Relaxed crystal structures

TlInTeO6 (P321), relaxed in r2SCAN+rVV10:
{"group": "P321", "cell": {"a": 8.988, "c": 4.937}, "sites": [["Tl", "3e", 0.3752, 0, 0], ["In", "3f", 0.7107, 0, 0.5], ["Te", "1a", 0, 0, 0], ["Te", "2d", "1/3", "2/3", 0.5066], ["O", "6g", 0.1161, 0.9139, 0.7791], ["O", "6g", 0.4025, 0.534, 0.7264], ["O", "6g", 0.2358, 0.7748, 0.2881]]}

TlInTeO6 (P42nm), relaxed in r2SCAN+rVV10:
{"group": "P4_2nm", "cell": {"a": 4.848, "c": 9.775}, "sites": [["Te", "2a", 0, 0, 0], ["In", "2a", 0, 0, 0.3353], ["Tl", "2a", 0, 0, 0.6658], ["O", "4c", 0.2815, 0.2815, 0.995], ["O", "4c", 0.3103, 0.3103, 0.3539], ["O", "4c", 0.3193, 0.3193, 0.6526]]}

Hg3In2Te2O12 (Pn-3), relaxed in r2SCAN+rVV10:
{"group": "Pn-3", "origin": 2, "cell": {"a": 7.909}, "sites": [["Hg", "6d", 0.25, 0.75, 0.75], ["In", "4b", 0, 0, 0], ["Te", "4c", 0.5, 0.5, 0.5], ["O", "24h", 0.2645, 0.4553, 0.5472]]}

TlInTeO6 (Cmmm), relaxed in r2SCAN+rVV10:
{"group": "Cmmm", "cell": {"a": 6.846, "b": 6.846, "c": 19.605}, "sites": [["Te", "2a", 0, 0, 0], ["Te", "4l", 0, 0.5, 0.2566], ["Te", "2d", 0, 0, 0.5], ["Tl", "4l", 0, 0.5, 0.0852], ["Tl", "4k", 0, 0, 0.1711], ["In", "4k", 0, 0, 0.3365], ["In", "4l", 0, 0.5, 0.4197], ["O", "4g", 0.2797, 0, 0], ["O", "8n", 0, 0.1839, 0.0753], ["O", "8o", 0.3166, 0, 0.1813], ["O", "8n", 0, 0.2182, 0.2574], ["O", "8o", 0.3131, 0, 0.3305], ["O", "8n", 0, 0.1863, 0.426], ["O", "4h", 0.2841, 0, 0.5]]}

TlInTeO6 (Cmmm), relaxed in r2SCAN+rVV10:
{"group": "Cmmm", "cell": {"a": 6.845, "b": 6.846, "c": 39.22}, "sites": [["Te", "2a", 0, 0, 0], ["Te", "4l", 0, 0.5, 0.1282], ["Te", "4k", 0, 0, 0.2565], ["Te", "4l", 0, 0.5, 0.3782], ["Te", "2d", 0, 0, 0.5], ["Tl", "4l", 0, 0.5, 0.0425], ["Tl", "4k", 0, 0, 0.0857], ["Tl", "4k", 0, 0, 0.1709], ["Tl", "4l", 0, 0.5, 0.2138], ["In", "4l", 0, 0.5, 0.2965], ["In", "4k", 0, 0, 0.3381], ["In", "4k", 0, 0, 0.4184], ["In", "4l", 0, 0.5, 0.4598], ["O", "4g", 0.2797, 0, 0], ["O", "8n", 0, 0.1839, 0.0377], ["O", "8o", 0.3161, 0, 0.0906], ["O", "8n", 0, 0.2203, 0.1283], ["O", "8o", 0.3161, 0, 0.1659], ["O", "8n", 0, 0.1834, 0.2189], ["O", "8o", 0.2818, 0, 0.2569], ["O", "8n", 0, 0.1869, 0.2935], ["O", "8o", 0.3137, 0, 0.3412], ["O", "8n", 0, 0.2159, 0.3782], ["O", "8o", 0.3136, 0, 0.4152], ["O", "8n", 0, 0.1864, 0.463], ["O", "4h", 0.2841, 0, 0.5]]}

TlInTeO6 (P-421m), relaxed in r2SCAN+rVV10:
{"group": "P-42_1m", "cell": {"a": 4.841, "c": 29.411}, "sites": [["Tl", "2c", 0, 0.5, 0.0288], ["Tl", "2c", 0, 0.5, 0.1423], ["Tl", "2c", 0, 0.5, 0.8004], ["Te", "2c", 0, 0.5, 0.9145], ["Te", "2c", 0, 0.5, 0.2566], ["Te", "2c", 0, 0.5, 0.5812], ["In", "2c", 0, 0.5, 0.6902], ["In", "2c", 0, 0.5, 0.3653], ["In", "2c", 0, 0.5, 0.4724], ["O", "4e", 0.3161, 0.8161, 0.0352], ["O", "4e", 0.2797, 0.7797, 0.9145], ["O", "4e", 0.3161, 0.8161, 0.1357], ["O", "4e", 0.3166, 0.8166, 0.7937], ["O", "4e", 0.2818, 0.7818, 0.2571], ["O", "4e", 0.3131, 0.8131, 0.6941], ["O", "4e", 0.3137, 0.8137, 0.3694], ["O", "4e", 0.2841, 0.7841, 0.5812], ["O", "4e", 0.3136, 0.8136, 0.4681]]}
